Relaxed structures from a DFT study of an O vacancy holding one H in amorphous In-Ga-Zn oxide (In:Ga:Zn = 5:1:3)

They can include metastable forms and reference structures, such as a clean host or a free molecule. Learned potentials proposed many of the starting structures, and made any amorphous part.

A periodic cell (Ga8HIn40O95Zn24, charge +1), relaxed in r2SCAN:
168
Lattice="12.9704 0 0 0 12.9704 0 0 0 12.9704" pbc="T T T"
O 10.887 7.063 0.043
O 10.322 2.678 0.233
O 0.31 4.507 0.282
Zn 12.253 11.138 0.392
In 11.15 4.93 0.53
O 10.569 10.027 0.499
Zn 4.125 4.399 0.891
In 7.375 4.431 0.913
O 2.995 6.036 0.988
O 11.124 12.74 0.966
In 1.201 2.704 1.109
In 4.193 7.8 1.139
Zn 4.289 0.611 1.189
O 2.276 0.683 1.153
O 5.954 8.982 1.175
O 7.6 0.906 1.292
In 2.794 11.037 1.3
O 4.744 11.7 1.47
Zn 7.558 7.889 1.605
In 6.66 10.899 1.628
Zn 9.243 2 1.667
O 2.647 9.026 1.68
O 0.678 11.156 1.802
O 7.454 6.12 2.231
In 0.612 9.022 2.239
Ga 10.23 9.826 2.243
O 8.025 3.356 2.537
O 4.997 3.968 2.547
O 10.5 5.378 2.53
O 0.584 6.957 2.624
O 8.479 9.309 2.617
O 0.014 1.822 2.66
In 11.44 0.239 2.874
O 2.063 3.897 2.904
O 4.889 1.185 2.962
Zn 6.801 1.757 2.951
In 2.359 6.003 3.047
In 1.456 0.156 3.099
O 4.417 6.948 3.114
O 11.549 8.827 3.123
Zn 5.797 5.593 3.231
O 9.775 1.298 3.438
O 10.341 11.293 3.408
O 6.83 11.899 3.351
O 2.909 11.732 3.457
In 11.812 6.518 3.664
In 3.756 2.78 3.76
In 8.845 4.982 3.827
In 4.855 12.243 3.996
In 8.59 12.502 4.207
O 12.793 12.484 4.278
In 0.602 3.02 4.413
O 2.163 1.58 4.517
O 0.928 9.622 4.464
O 12.37 4.662 4.632
O 6.884 5.092 4.71
In 8.575 8.973 4.703
In 11.951 10.504 4.78
O 7.282 1.363 4.887
O 4.487 10.068 4.87
O 2.533 6.893 5.033
In 4.565 8.004 4.963
O 9.257 6.9 5.133
Zn 2.567 10.683 5.129
O 6.681 8.285 5.175
In 10.106 1.939 5.578
O 4.595 3.148 5.64
O 9.01 3.678 5.607
O 7.962 10.823 5.575
O 12.289 7.066 5.67
O 10.02 12.834 5.683
In 6.72 3.309 5.842
O 12.229 2.075 5.944
In 1.111 8.135 5.934
O 10.332 9.497 5.885
Zn 6.065 10.482 6.049
O 1.788 4.038 6.089
O 5.212 12.458 6.081
In 7.231 6.563 6.243
In 0.233 0.258 6.291
O 2.09 12.181 6.419
O 4.931 6.641 6.541
Zn 10.578 7.604 6.538
In 12.946 5.153 6.58
Zn 6.827 0.43 6.656
Zn 3.075 5.917 6.658
O 12.433 11.293 6.714
Ga 3.252 3.181 6.9
In 9.605 11.246 6.939
O 2.53 9.355 6.963
H 0.09 8.841 7.407
Zn 3.743 12.763 7.445
O 7.074 4.859 7.47
O 6.895 2.139 7.666
O 9.835 1.867 7.776
O 2.991 1.671 7.873
Zn 8.551 3.393 7.877
O 1.301 6.358 7.861
O 5.77 10 7.908
In 1.16 10.836 7.853
O 7.936 12.3 7.92
O 3.611 4.614 8.077
O 8.065 7.514 8.051
O 11.835 4.451 8.157
Zn 5.302 5.58 8.362
O 11.045 7.497 8.389
O 0.215 0.915 8.454
In 11.71 2.421 8.52
O 10.533 11.846 8.64
In 3.837 9.488 8.67
Zn 6.604 8.462 8.799
O 2.868 11.362 8.964
In 0.36 7.963 9.054
O 5.02 12.91 9.058
Ga 1.72 1.698 9.197
Zn 2.045 4.978 9.249
Zn 7.985 5.844 9.245
O 4.822 7.64 9.212
Zn 5.928 1.632 9.256
In 6.615 11.447 9.325
In 9.264 0.387 9.365
O 9.234 4.321 9.425
Zn 9.5 8.427 9.387
O 0.289 10.084 9.648
O 1.062 3.352 9.741
In 11.042 5.744 9.658
O 6.287 5.477 10.055
O 2.378 8.559 10.092
O 7.766 9.67 10.146
In 11.586 11.18 10.223
O 7.35 0.451 10.332
O 10.631 1.803 10.373
O 4.922 2.891 10.399
O 9.308 6.799 10.456
O 5.125 10.5 10.607
O 2.544 0.994 10.739
O 12.57 7.01 10.694
Ga 3.68 7.308 10.664
In 3.833 12.156 10.701
O 10.661 9.324 10.849
O 2.691 5.787 10.882
Ga 6.089 4.1 11.176
In 9.457 3.423 11.325
O 11.343 4.47 11.327
Zn 1.476 9.883 11.328
O 9.887 12.242 11.251
Zn 0.029 3.483 11.394
Ga 3.75 2.163 11.6
O 12.672 12.169 11.69
O 7.45 2.943 11.9
Ga 11.851 8.223 11.949
In 6.255 9.264 11.892
In 9.126 10.394 11.984
O 4.649 7.907 12.081
In 11.252 0.853 12.22
O 2.478 11.379 12.154
Zn 1.335 0.147 12.252
In 7.035 0.719 12.332
O 4.848 0.773 12.287
Ga 9.191 6.912 12.258
O 0.215 1.82 12.385
Zn 1.805 5.486 12.53
O 7.277 11.191 12.646
O 8.113 8.328 12.677
O 0.211 9.218 12.727
O 2.938 3.233 12.837
O 5.676 4.822 12.813
O 8.993 5.139 12.762

A periodic cell (Ga8HIn40O95Zn24, charge +1), relaxed in HSE06:
168
Lattice="12.9704 0 0 0 12.9704 0 0 0 12.9704" pbc="T T T"
O 10.904 7.054 0.022
O 10.317 2.66 0.212
O 0.307 4.503 0.293
Zn 12.264 11.11 0.376
In 11.156 4.936 0.523
O 10.556 10.03 0.518
Zn 4.135 4.395 0.903
In 7.4 4.466 0.911
O 3.018 6.043 1.013
O 11.176 12.738 0.964
In 1.191 2.695 1.109
Zn 4.265 0.616 1.19
O 2.257 0.688 1.162
In 4.194 7.815 1.158
O 5.954 8.979 1.201
O 7.574 0.932 1.258
In 2.776 11.037 1.279
O 4.709 11.703 1.423
Zn 7.574 7.906 1.615
In 6.604 10.916 1.602
Zn 9.235 1.997 1.655
O 2.645 9.034 1.673
O 0.694 11.131 1.801
O 7.46 6.123 2.234
In 0.645 9.038 2.324
Ga 10.249 9.817 2.263
O 8.036 3.372 2.516
O 10.521 5.379 2.539
O 4.99 3.963 2.567
O 0.024 1.822 2.662
O 0.619 6.972 2.663
O 8.527 9.265 2.659
In 11.448 0.236 2.868
Zn 6.793 1.774 2.935
O 2.07 3.905 2.916
O 4.878 1.187 2.964
In 1.467 0.157 3.104
In 2.383 5.997 3.065
O 4.424 6.949 3.129
O 11.583 8.844 3.141
Zn 5.808 5.584 3.235
O 6.814 11.891 3.326
O 9.77 1.266 3.417
O 10.347 11.296 3.414
O 2.929 11.744 3.457
In 11.852 6.489 3.667
In 3.753 2.78 3.768
In 8.851 4.98 3.826
In 4.859 12.267 4.007
In 8.581 12.483 4.18
O 12.8 12.478 4.261
In 0.603 3.015 4.407
O 2.162 1.585 4.505
O 0.925 9.633 4.496
O 12.393 4.656 4.647
O 6.901 5.086 4.715
In 8.57 8.964 4.723
In 11.941 10.516 4.795
O 7.264 1.364 4.869
O 4.477 10.047 4.889
O 2.542 6.902 5.044
In 4.585 7.993 4.971
Zn 2.576 10.691 5.131
O 9.242 6.895 5.155
O 6.689 8.273 5.199
In 10.1 1.921 5.562
O 4.594 3.153 5.637
O 9.016 3.653 5.579
O 7.947 10.822 5.563
O 12.304 7.051 5.664
O 9.965 12.834 5.679
In 6.721 3.304 5.832
O 12.214 2.04 5.882
In 1.113 8.13 5.936
O 10.319 9.514 5.893
O 1.782 4.025 6.096
Zn 6.051 10.482 6.061
O 5.207 12.46 6.075
In 7.246 6.553 6.248
In 0.237 0.263 6.279
O 2.083 12.19 6.424
O 4.94 6.645 6.55
Zn 10.594 7.608 6.524
Zn 6.834 0.429 6.648
In 12.964 5.143 6.588
Zn 3.08 5.939 6.679
O 12.441 11.315 6.708
Ga 3.254 3.192 6.897
In 9.568 11.257 6.932
O 2.504 9.352 6.986
H 0.062 8.827 7.394
Zn 3.739 12.774 7.448
O 7.084 4.847 7.456
O 6.886 2.139 7.651
O 9.83 1.844 7.77
In 1.158 10.839 7.841
O 2.996 1.687 7.875
Zn 8.548 3.375 7.873
O 1.303 6.359 7.862
O 5.75 10.011 7.923
O 7.915 12.288 7.939
O 3.615 4.617 8.075
O 8.04 7.501 8.064
O 11.865 4.429 8.164
O 0.213 0.975 8.425
Zn 5.315 5.569 8.352
O 11.035 7.475 8.379
In 11.672 2.413 8.526
O 10.5 11.811 8.639
In 3.825 9.489 8.667
Zn 6.59 8.47 8.81
In 0.368 7.968 9.04
O 2.861 11.356 8.962
O 5.014 12.908 9.068
Zn 5.923 1.63 9.247
Ga 1.721 1.726 9.19
Zn 7.996 5.826 9.241
O 4.804 7.662 9.229
Zn 2.073 4.993 9.273
In 6.598 11.443 9.344
In 9.258 0.359 9.375
O 9.255 4.306 9.413
Zn 9.494 8.397 9.387
In 11.055 5.736 9.645
O 0.266 10.089 9.609
O 1.111 3.369 9.781
O 6.292 5.476 10.046
O 2.369 8.575 10.086
O 7.735 9.66 10.159
In 11.566 11.161 10.216
O 7.353 0.448 10.342
O 10.619 1.784 10.37
O 4.93 2.893 10.41
O 9.323 6.77 10.456
O 5.125 10.525 10.634
O 2.545 1.001 10.728
O 12.563 7.017 10.661
Ga 3.673 7.342 10.683
In 3.819 12.156 10.689
O 10.64 9.318 10.85
O 2.689 5.823 10.906
Ga 6.09 4.111 11.172
O 9.89 12.221 11.248
In 9.479 3.424 11.316
O 11.35 4.471 11.32
Zn 1.458 9.908 11.298
Zn 0.034 3.479 11.401
Ga 3.737 2.175 11.595
O 12.658 12.166 11.661
O 7.471 2.966 11.856
Ga 11.854 8.219 11.923
In 6.262 9.267 11.897
In 9.131 10.386 12.003
O 4.645 7.934 12.101
O 2.469 11.398 12.14
Zn 1.32 0.152 12.232
In 11.251 0.836 12.216
O 4.845 0.814 12.298
In 7.005 0.825 12.307
Ga 9.205 6.907 12.252
O 0.203 1.816 12.39
Zn 1.822 5.489 12.564
O 8.108 8.295 12.678
O 0.192 9.244 12.669
O 7.286 11.126 12.659
O 2.934 3.235 12.848
O 5.696 4.792 12.825
O 9.019 5.135 12.769

A periodic cell (Ga8HIn40O95Zn24, charge +1), relaxed in r2SCAN:
168
Lattice="12.9704 0 0 0 12.9704 0 0 0 12.9704" pbc="T T T"
O 10.813 7.05 0.035
O 5.802 4.268 0.072
O 10.38 2.791 0.242
O 0.326 4.537 0.232
Zn 12.16 11.253 0.429
In 11.148 4.925 0.52
O 10.565 10.062 0.492
Zn 4.108 4.373 0.906
O 2.977 6.036 0.989
O 10.979 12.828 0.96
O 2.323 0.607 1.111
Zn 4.371 0.724 1.146
O 7.576 1.476 1.107
In 1.165 2.708 1.085
In 7.518 4.41 1.139
In 4.082 7.836 1.171
In 2.808 11.178 1.226
O 5.906 8.931 1.257
O 4.776 11.794 1.53
Zn 7.55 7.869 1.61
O 2.607 9.17 1.584
Zn 9.34 2.118 1.707
O 0.661 11.258 1.736
In 6.573 10.748 1.991
In 0.565 9.05 2.065
Ga 10.207 9.767 2.211
O 7.378 6.146 2.327
O 10.511 5.348 2.498
O 12.932 1.773 2.623
O 8.446 9.319 2.641
O 8.12 3.426 2.814
O 4.446 4.45 2.83
In 11.443 0.239 2.867
O 4.921 1.377 2.924
O 1.848 3.762 2.871
Zn 6.961 1.614 2.997
O 0.803 7.135 3.049
O 11.545 8.761 3.013
In 1.423 0.15 3.051
In 2.485 5.78 3.088
O 7.002 12.438 3.098
O 4.3 7.179 3.222
O 9.763 1.279 3.436
Zn 5.737 5.792 3.395
O 10.402 11.247 3.354
O 2.936 11.765 3.495
In 11.747 6.536 3.726
In 3.625 2.778 3.796
In 4.895 12.396 3.885
In 8.858 5.075 4.019
O 5.496 10.333 4.112
In 8.718 12.384 4.173
O 0.84 9.766 4.285
O 12.786 12.474 4.291
In 0.445 2.962 4.447
O 2.09 1.523 4.505
O 12.336 4.707 4.689
In 8.662 8.809 4.717
In 4.769 8.495 4.763
In 11.906 10.488 4.758
O 6.803 5.173 4.864
O 9.734 6.893 4.868
O 7.4 1.457 5.016
O 6.827 8.004 5.033
Zn 2.276 10.905 5.056
O 2.294 6.152 5.195
In 1.361 7.989 5.166
O 8.099 10.758 5.445
In 9.873 1.92 5.57
O 4.514 3.1 5.659
O 12.496 7.194 5.732
O 10.084 12.799 5.672
O 8.936 3.758 5.8
O 12.017 2.037 5.938
In 6.628 3.32 5.884
O 3.067 9.274 5.908
O 10.354 9.461 5.888
Zn 6.252 10.738 5.987
O 5.198 12.498 6.002
In 0.046 0.243 6.319
O 1.495 3.61 6.284
In 0.197 5.256 6.549
In 6.737 6.572 6.525
Zn 10.767 7.624 6.528
O 1.945 12.188 6.502
O 4.716 7.305 6.591
Zn 6.839 0.481 6.67
O 12.331 11.241 6.726
Ga 3.139 3.109 6.885
Zn 3.236 6.121 6.878
In 9.658 11.226 6.944
H 0.969 8.899 7.394
Zn 3.716 12.74 7.357
O 6.764 4.779 7.596
O 6.835 2.134 7.748
O 5.893 9.954 7.731
O 9.754 1.838 7.792
O 7.925 12.257 7.82
O 3.031 1.612 7.919
Zn 8.5 3.407 7.885
In 1.06 10.764 7.867
O 3.58 4.567 8.022
O 1.427 6.338 8.001
In 3.949 9.121 7.96
O 11.944 4.534 8.125
O 7.953 7.422 8.065
O 0.163 0.961 8.426
In 11.667 2.497 8.353
O 11.103 7.631 8.396
O 3.022 10.918 8.635
O 10.488 11.841 8.684
Zn 5.26 4.681 8.867
Zn 6.64 8.493 8.976
O 4.955 12.808 8.969
In 0.442 7.953 9.053
Ga 1.697 1.687 9.176
Zn 5.932 1.486 9.337
O 9.267 4.408 9.327
Zn 2.045 4.971 9.313
Zn 7.919 5.856 9.33
O 4.852 7.756 9.275
In 6.624 11.387 9.255
In 9.231 0.402 9.38
Zn 9.526 8.494 9.415
In 11.054 5.787 9.592
O 0.237 10.106 9.693
O 1.155 3.332 9.817
O 2.287 8.505 10.112
O 7.877 9.682 10.09
O 7.306 0.219 10.306
O 10.665 1.821 10.332
O 4.922 2.918 10.334
O 6.328 5.356 10.308
In 11.545 11.202 10.276
O 9.311 6.836 10.432
In 3.724 11.903 10.451
O 2.568 0.885 10.675
O 12.54 7.032 10.678
Ga 3.673 7.406 10.662
O 5.308 10.606 10.725
O 2.835 5.771 10.89
O 10.643 9.355 10.909
In 9.504 3.445 11.237
Ga 6.253 3.861 11.325
O 11.336 4.521 11.291
O 9.846 12.285 11.288
O 7.61 2.64 11.424
Zn 0.004 3.5 11.366
Zn 1.443 9.77 11.375
Ga 3.753 2.109 11.548
O 12.64 12.201 11.726
Ga 11.8 8.202 11.946
In 9.078 10.435 12.023
O 2.461 11.327 12.042
O 4.611 7.955 12.13
In 6.202 9.349 12.069
Zn 1.353 0.144 12.196
In 11.242 0.916 12.207
Ga 9.127 6.892 12.23
In 7.082 0.551 12.341
O 4.931 0.862 12.287
O 0.227 1.825 12.365
Zn 1.857 5.448 12.474
O 8.867 5.111 12.698
O 8.062 8.317 12.69
O 2.951 3.188 12.819
O 0.184 9.125 12.791
O 7.309 11.195 12.922

A periodic cell (Ga8HIn40O95Zn24, charge +1), relaxed in HSE06:
168
Lattice="12.9704 0 0 0 12.9704 0 0 0 12.9704" pbc="T T T"
O 10.809 7.037 0.029
O 5.819 4.271 0.079
O 10.385 2.791 0.229
O 0.324 4.537 0.228
Zn 12.153 11.263 0.436
In 11.145 4.917 0.512
O 10.545 10.09 0.507
Zn 4.117 4.38 0.902
O 2.994 6.053 0.997
O 11.013 12.858 0.966
O 2.311 0.597 1.126
O 7.605 1.372 1.128
In 1.166 2.716 1.083
In 7.527 4.468 1.134
Zn 4.354 0.719 1.162
In 4.084 7.862 1.169
In 2.784 11.185 1.233
O 5.906 8.955 1.252
O 4.747 11.789 1.55
Zn 7.552 7.902 1.614
O 2.596 9.177 1.565
Zn 9.332 2.107 1.69
O 0.658 11.242 1.742
In 6.556 10.775 1.958
In 0.561 9.049 2.068
Ga 10.225 9.755 2.222
O 7.377 6.171 2.321
O 10.536 5.337 2.498
O 12.95 1.787 2.629
O 8.47 9.32 2.66
O 8.132 3.44 2.767
O 4.444 4.453 2.833
In 11.461 0.26 2.869
O 4.911 1.366 2.942
O 1.859 3.77 2.864
Zn 6.958 1.595 2.992
O 11.559 8.736 2.992
In 1.434 0.173 3.065
In 2.502 5.783 3.082
O 0.813 7.136 3.05
O 6.996 12.399 3.129
O 4.32 7.191 3.206
O 9.766 1.26 3.433
Zn 5.747 5.789 3.392
O 10.436 11.245 3.354
O 2.924 11.78 3.51
In 11.756 6.53 3.724
In 3.632 2.784 3.795
In 4.887 12.382 3.888
In 8.878 5.057 4.016
O 5.463 10.324 4.135
In 8.74 12.35 4.138
O 0.818 9.761 4.308
O 12.796 12.495 4.29
In 0.454 2.981 4.443
O 2.091 1.548 4.508
O 12.35 4.714 4.697
In 8.671 8.798 4.718
In 4.778 8.477 4.759
In 11.913 10.524 4.779
O 6.832 5.169 4.855
O 9.741 6.889 4.853
O 7.372 1.49 4.999
In 1.354 7.976 5.145
O 6.838 8.011 5.052
Zn 2.274 10.891 5.059
O 2.335 6.182 5.169
O 8.108 10.748 5.435
In 9.888 1.905 5.559
O 4.509 3.121 5.652
O 12.509 7.178 5.733
O 10.043 12.795 5.667
O 8.96 3.735 5.778
O 12.026 2.02 5.913
In 6.624 3.324 5.871
O 3.063 9.25 5.897
O 10.362 9.479 5.881
Zn 6.258 10.742 5.975
O 5.202 12.507 5.991
In 0.092 0.263 6.319
O 1.499 3.641 6.27
In 6.741 6.564 6.516
Zn 10.79 7.645 6.521
O 1.956 12.176 6.521
In 0.179 5.25 6.567
O 4.731 7.304 6.588
Zn 6.848 0.493 6.651
O 12.349 11.283 6.728
Ga 3.134 3.127 6.874
Zn 3.233 6.126 6.87
In 9.626 11.234 6.934
Zn 3.725 12.769 7.339
H 0.957 8.893 7.407
O 6.768 4.768 7.564
O 6.827 2.138 7.74
O 5.894 9.971 7.729
O 9.761 1.814 7.789
O 7.904 12.254 7.824
O 3.021 1.631 7.906
Zn 8.506 3.389 7.868
In 3.968 9.133 7.907
In 1.05 10.747 7.867
O 3.586 4.573 8.016
O 1.417 6.341 8.002
O 11.942 4.513 8.137
O 7.914 7.404 8.073
O 0.172 1.003 8.416
In 11.65 2.487 8.353
O 11.081 7.611 8.395
O 3.001 10.863 8.645
O 10.44 11.779 8.695
Zn 5.28 4.638 8.846
Zn 6.619 8.498 8.968
O 4.931 12.793 8.974
In 0.456 7.95 9.08
Ga 1.707 1.707 9.181
Zn 5.924 1.469 9.324
O 9.267 4.387 9.323
Zn 2.071 4.985 9.323
Zn 7.922 5.837 9.324
O 4.804 7.806 9.276
In 6.613 11.392 9.263
In 9.234 0.378 9.38
Zn 9.518 8.48 9.433
In 11.047 5.78 9.588
O 0.215 10.112 9.687
O 1.189 3.343 9.841
O 7.846 9.676 10.108
O 2.229 8.493 10.195
O 7.312 0.225 10.304
O 10.653 1.803 10.332
O 4.933 2.9 10.345
O 6.331 5.326 10.293
In 11.528 11.187 10.281
O 9.309 6.816 10.431
In 3.697 11.861 10.428
O 2.579 0.881 10.67
O 12.512 7.033 10.669
Ga 3.656 7.435 10.677
O 5.314 10.638 10.747
O 2.834 5.793 10.905
O 10.626 9.352 10.928
In 9.511 3.438 11.234
Ga 6.255 3.853 11.332
O 11.332 4.514 11.282
O 9.85 12.274 11.288
Zn 0.009 3.5 11.369
Zn 1.407 9.786 11.407
O 7.622 2.648 11.461
Ga 3.758 2.098 11.557
O 12.628 12.198 11.715
Ga 11.789 8.193 11.947
In 9.076 10.441 12.037
O 2.456 11.338 12.044
O 4.623 7.971 12.133
In 6.213 9.353 12.058
Zn 1.347 0.147 12.185
In 11.249 0.915 12.201
Ga 9.128 6.89 12.225
In 7.076 0.584 12.328
O 4.951 0.896 12.323
O 0.226 1.824 12.373
Zn 1.856 5.48 12.494
O 8.876 5.112 12.694
O 8.057 8.304 12.686
O 2.962 3.168 12.839
O 0.155 9.115 12.809
O 7.308 11.178 12.916

A periodic cell (Ga8HIn40O95Zn24, charge -1), relaxed in r2SCAN:
168
Lattice="12.9704 0 0 0 12.9704 0 0 0 12.9704" pbc="T T T"
O 10.73 7.057 0.087
O 0.329 4.524 0.241
O 10.392 2.778 0.255
Zn 12.206 11.21 0.44
In 11.148 4.947 0.544
O 10.527 10.091 0.487
Zn 4.107 4.342 0.929
O 11.078 12.809 1.003
O 2.305 0.657 1.12
O 7.564 1.545 1.069
In 1.197 2.724 1.103
In 7.35 4.35 1.143
O 2.972 5.973 1.074
Zn 4.341 0.669 1.153
In 4.089 7.76 1.196
O 5.883 8.899 1.292
In 2.815 11.094 1.257
O 4.769 11.739 1.474
Zn 7.552 7.862 1.623
O 2.602 9.085 1.634
Zn 9.335 2.179 1.736
O 0.701 11.228 1.775
In 6.578 10.726 2.009
In 0.553 9.021 2.164
Ga 10.181 9.878 2.214
O 7.375 6.129 2.297
O 10.497 5.33 2.514
O 0.013 1.82 2.65
O 4.947 4.121 2.644
O 0.505 6.973 2.644
O 8.43 9.364 2.603
O 8.11 3.418 2.792
In 11.463 0.276 2.913
O 4.896 1.29 2.931
O 2.002 3.873 2.911
Zn 6.898 1.641 2.954
O 7.013 12.464 3.042
In 1.461 0.164 3.063
O 11.482 8.874 3.079
In 2.236 5.978 3.175
O 4.258 7.04 3.242
Zn 5.731 5.731 3.385
O 10.361 11.326 3.39
O 9.801 1.347 3.455
O 2.955 11.751 3.469
In 11.715 6.548 3.748
In 3.728 2.828 3.762
In 4.916 12.366 3.906
In 8.852 5.076 3.953
O 5.555 10.319 4.056
In 8.675 12.494 4.203
O 0.85 9.62 4.344
O 12.824 12.46 4.287
O 2.183 1.561 4.467
In 0.535 2.975 4.462
O 12.355 4.682 4.652
In 4.811 8.448 4.707
In 8.694 8.874 4.678
In 11.916 10.456 4.73
O 6.847 5.141 4.825
O 9.686 6.889 4.862
O 6.895 7.999 4.901
O 7.321 1.429 4.98
Zn 2.289 10.853 5.004
O 2.127 6.448 5.262
O 8.1 10.814 5.439
In 9.991 1.983 5.601
O 4.527 3.189 5.661
O 12.385 7.166 5.725
O 10.06 12.871 5.693
O 8.947 3.744 5.783
O 3.296 9.399 5.839
O 12.106 2.02 5.906
In 6.662 3.308 5.868
O 10.334 9.462 5.901
In 1.24 8.248 5.952
Zn 6.248 10.699 5.982
O 5.184 12.457 6.018
O 1.531 3.71 6.25
In 0.039 0.201 6.36
In 6.893 6.57 6.424
O 4.907 7.186 6.445
O 1.904 12.129 6.488
In 0.076 5.234 6.559
Zn 10.69 7.61 6.559
Zn 6.823 0.46 6.669
O 12.231 11.248 6.71
Zn 3.273 6.248 6.83
Ga 3.145 3.166 6.883
In 9.698 11.258 6.932
Zn 3.653 12.666 7.353
O 6.828 4.783 7.556
O 6.83 2.118 7.737
O 5.912 9.923 7.733
In 1.03 10.519 7.743
O 9.765 1.838 7.82
H 2.802 7.633 7.817
O 7.919 12.254 7.828
O 3.005 1.637 7.882
Zn 8.505 3.399 7.904
In 3.965 9.055 7.934
O 3.534 4.669 7.998
O 8.005 7.429 8.029
O 11.757 4.47 8.075
O 0.999 6.211 8.191
O 11.041 7.636 8.426
O 0.149 0.949 8.456
In 11.656 2.471 8.491
O 2.989 10.867 8.624
Zn 5.254 4.847 8.744
O 10.462 11.856 8.714
Zn 6.68 8.471 8.966
O 4.908 12.782 8.952
Ga 1.696 1.681 9.172
In 0.421 7.971 9.171
In 6.596 11.371 9.246
Zn 5.873 1.472 9.298
Zn 1.995 4.991 9.325
Zn 7.937 5.863 9.298
In 9.192 0.404 9.397
O 9.242 4.393 9.372
O 4.931 7.774 9.365
Zn 9.525 8.501 9.443
In 11.054 5.788 9.601
O 0.238 10.121 9.705
O 1.092 3.317 9.796
O 7.887 9.698 10.084
O 6.32 5.363 10.225
O 7.262 0.204 10.3
O 4.876 2.893 10.292
O 2.216 8.455 10.327
In 11.551 11.219 10.279
O 10.64 1.819 10.377
In 3.657 11.834 10.41
O 9.284 6.831 10.457
O 2.562 0.876 10.671
Ga 3.68 7.394 10.678
O 12.448 7.063 10.768
O 5.298 10.624 10.755
O 2.852 5.74 10.896
O 10.623 9.387 10.928
Ga 6.218 3.861 11.223
In 9.474 3.457 11.287
O 11.324 4.523 11.313
O 9.827 12.315 11.318
O 7.573 2.636 11.374
Zn 0 3.5 11.399
Ga 3.745 2.109 11.546
Zn 1.39 9.784 11.455
O 12.642 12.203 11.736
Ga 11.722 8.234 12.026
In 9.045 10.447 12.006
In 6.165 9.337 12.092
O 2.447 11.334 12.08
Zn 1.356 0.152 12.22
In 11.24 0.907 12.245
O 4.607 7.918 12.167
In 7.055 0.569 12.33
O 4.927 0.906 12.322
Ga 9.059 6.846 12.252
O 0.226 1.825 12.387
Zn 1.897 5.426 12.506
O 8.809 5.069 12.742
O 8.018 8.304 12.683
O 2.924 3.209 12.792
O 5.739 4.363 12.898
O 0.1 9.192 12.856
O 7.289 11.187 12.926
